Relaxed structures: Fm-3m HfN(100) on R-3 BaSnF6(10-10)

5 cells of HfN(100) on 1 of BaSnF6(10-10), with [031] along [0001]; the film is strained by +2.6% and +2.5% in the plane and −0.6% along its normal. The learned potential PET-MAD placed the film on the substrate, for up to three pairs of terminations. DFT then relaxed up to 6 Å on each side of the interface, with the rest of the substrate held and the rest of the film rigid, and the same atoms of each slab alone.

The interface (9 Ba, 54 F, 30 Hf, 30 N and 9 Sn atoms), relaxed in r2SCAN+rVV10:
132
Lattice="7.3183 0 0 0 7.32 0 0 0 48" pbc="T T F"
F 4.751 7.032 7.16
F 0.139 1.068 7.515
F 0.073 5.905 8.235
Sn 6.116 0.057 8.536
Ba 2.408 7.28 8.745
F 4.872 1.552 9.015
F 7.182 3.288 9.341
F 2.455 4.726 9.565
F 4.919 6.193 9.643
F 7.251 0.455 10.138
F 2.405 2.183 10.216
Sn 1.196 3.681 10.702
Ba 4.909 3.658 10.781
F 0.045 5.209 11.19
F 2.436 6.918 11.409
F 4.852 1.095 11.79
F 0.043 2.609 11.911
F 2.478 4.051 12.167
F 4.881 5.833 12.494
Sn 3.655 0.002 12.917
Ba 7.302 0.028 12.859
F 2.428 1.502 13.294
F 4.867 3.245 13.525
F 0.012 4.747 13.912
F 2.428 6.233 14.013
F 4.891 0.415 14.401
F 0.012 2.158 14.631
Ba 2.439 3.66 15.019
Sn 6.099 3.66 15.019
F 4.867 5.162 15.407
F 7.307 6.905 15.638
F 2.451 1.087 16.026
F 4.867 2.573 16.126
F 0.012 4.075 16.514
F 2.451 5.818 16.744
Sn 1.22 0 17.132
Ba 4.879 0 17.132
F 7.307 1.502 17.52
F 2.428 3.245 17.751
F 4.891 4.747 18.139
F 7.307 6.233 18.239
F 2.451 0.415 18.627
F 4.891 2.158 18.858
Ba 0 3.66 19.245
Sn 3.659 3.66 19.245
F 2.428 5.162 19.633
F 4.867 6.905 19.864
F 0.012 1.087 20.252
F 2.428 2.573 20.352
F 4.891 4.075 20.74
F 0.021 5.831 20.978
Sn 6.101 7.317 21.339
Ba 2.453 0.029 21.424
F 4.885 1.481 21.819
F 7.29 3.294 22.035
F 2.412 4.827 22.392
F 4.915 6.244 22.494
F 0.031 0.458 22.804
F 2.382 2.19 23.093
Sn 1.206 3.721 23.512
Ba 4.816 3.674 23.602
F 7.288 5.195 23.944
F 7.272 2.665 24.647
F 2.264 7.041 24.655
F 4.604 1.178 24.896
F 2.471 4.122 24.935
F 4.958 5.763 25.316
Ba 7.053 0.146 25.403
Sn 3.615 7.171 26.185
F 1.259 0.127 27.404
F 5.778 1.468 27.384
F 2.758 2.948 27.401
Hf 2.724 3.115 29.346
Hf 5.657 1.658 29.408
Hf 1.258 0.191 29.47
N 3.461 0.91 29.519
N 0.527 2.401 29.507
N 4.941 3.859 29.479
N 1.994 5.308 29.489
N 6.375 6.751 29.489
Hf 7.12 4.577 29.588
Hf 4.187 6.049 29.563
N 1.27 0.188 31.649
N 5.654 1.659 31.628
N 2.718 3.122 31.627
N 4.195 6.049 31.644
Hf 3.451 0.948 31.746
Hf 0.545 2.378 31.748
Hf 4.902 3.822 31.75
N 7.11 4.584 31.651
Hf 2.002 5.308 31.751
Hf 6.385 6.806 31.753
Hf 1.252 0.212 33.917
Hf 5.646 1.66 33.918
Hf 2.739 3.117 33.927
Hf 7.125 4.584 33.921
Hf 4.178 6.053 33.917
N 3.451 0.928 34.002
N 0.53 2.396 34.002
N 4.926 3.858 34.001
N 1.991 5.323 34.003
N 6.38 6.785 34.002
N 1.26 0.198 36.19
Hf 3.456 0.93 36.19
N 5.651 1.662 36.19
Hf 0.528 2.394 36.19
N 2.724 3.126 36.19
Hf 4.919 3.858 36.19
N 7.115 4.59 36.19
Hf 1.992 5.322 36.19
N 4.188 6.054 36.19
Hf 6.383 6.786 36.19
Hf 1.263 0.198 38.426
Hf 5.654 1.662 38.426
Hf 2.727 3.126 38.426
Hf 7.118 4.59 38.426
Hf 4.191 6.054 38.426
N 3.459 0.93 38.453
N 0.531 2.394 38.453
N 4.922 3.858 38.453
N 1.995 5.322 38.453
N 6.386 6.786 38.453
Hf 3.461 0.93 40.565
Hf 0.533 2.394 40.565
Hf 4.924 3.858 40.565
Hf 1.997 5.322 40.565
Hf 6.388 6.786 40.565
N 1.266 0.198 40.744
N 5.657 1.662 40.744
N 2.73 3.126 40.744
N 7.121 4.59 40.744
N 4.193 6.054 40.744

The strained slab of Fm-3m HfN(100) alone (30 Hf and 30 N atoms), relaxed in r2SCAN+rVV10:
60
Lattice="7.3183 0 0 0 7.32 0 0 0 25.6" pbc="T T F"
N 3.418 1.008 7.17
N 0.49 2.472 7.17
N 4.881 3.936 7.17
N 1.954 5.4 7.17
N 6.345 6.864 7.17
Hf 1.222 0.276 7.314
Hf 5.613 1.74 7.314
Hf 2.686 3.204 7.314
Hf 7.077 4.668 7.314
Hf 4.149 6.132 7.314
N 1.222 0.277 9.393
N 5.613 1.74 9.393
N 2.686 3.204 9.393
N 7.077 4.668 9.393
N 4.149 6.132 9.393
Hf 3.417 1.008 9.494
Hf 0.49 2.473 9.494
Hf 4.881 3.937 9.494
Hf 1.954 5.401 9.494
Hf 6.345 6.865 9.494
Hf 1.222 0.278 11.651
N 3.418 1.009 11.734
Hf 5.613 1.742 11.651
N 0.49 2.473 11.734
Hf 2.686 3.205 11.651
N 4.881 3.937 11.734
Hf 7.077 4.669 11.651
N 1.954 5.401 11.734
Hf 4.15 6.133 11.651
N 6.345 6.866 11.734
N 1.222 0.278 13.915
Hf 3.418 1.01 13.915
N 5.613 1.742 13.915
Hf 0.491 2.474 13.915
N 2.686 3.206 13.915
Hf 4.882 3.938 13.915
N 7.077 4.67 13.915
Hf 1.954 5.402 13.915
N 4.15 6.134 13.915
Hf 6.345 6.866 13.915
Hf 1.225 0.278 16.15
N 3.421 1.01 16.177
Hf 5.617 1.742 16.15
N 0.494 2.474 16.177
Hf 2.689 3.206 16.15
N 4.884 3.938 16.177
Hf 7.08 4.67 16.15
N 1.957 5.402 16.177
Hf 4.153 6.134 16.15
N 6.348 6.866 16.177
Hf 3.423 1.01 18.29
Hf 0.495 2.474 18.29
Hf 4.886 3.938 18.29
Hf 1.959 5.402 18.29
Hf 6.35 6.866 18.29
N 1.228 0.277 18.468
N 5.619 1.741 18.468
N 2.692 3.205 18.468
N 7.083 4.669 18.468
N 4.155 6.133 18.468
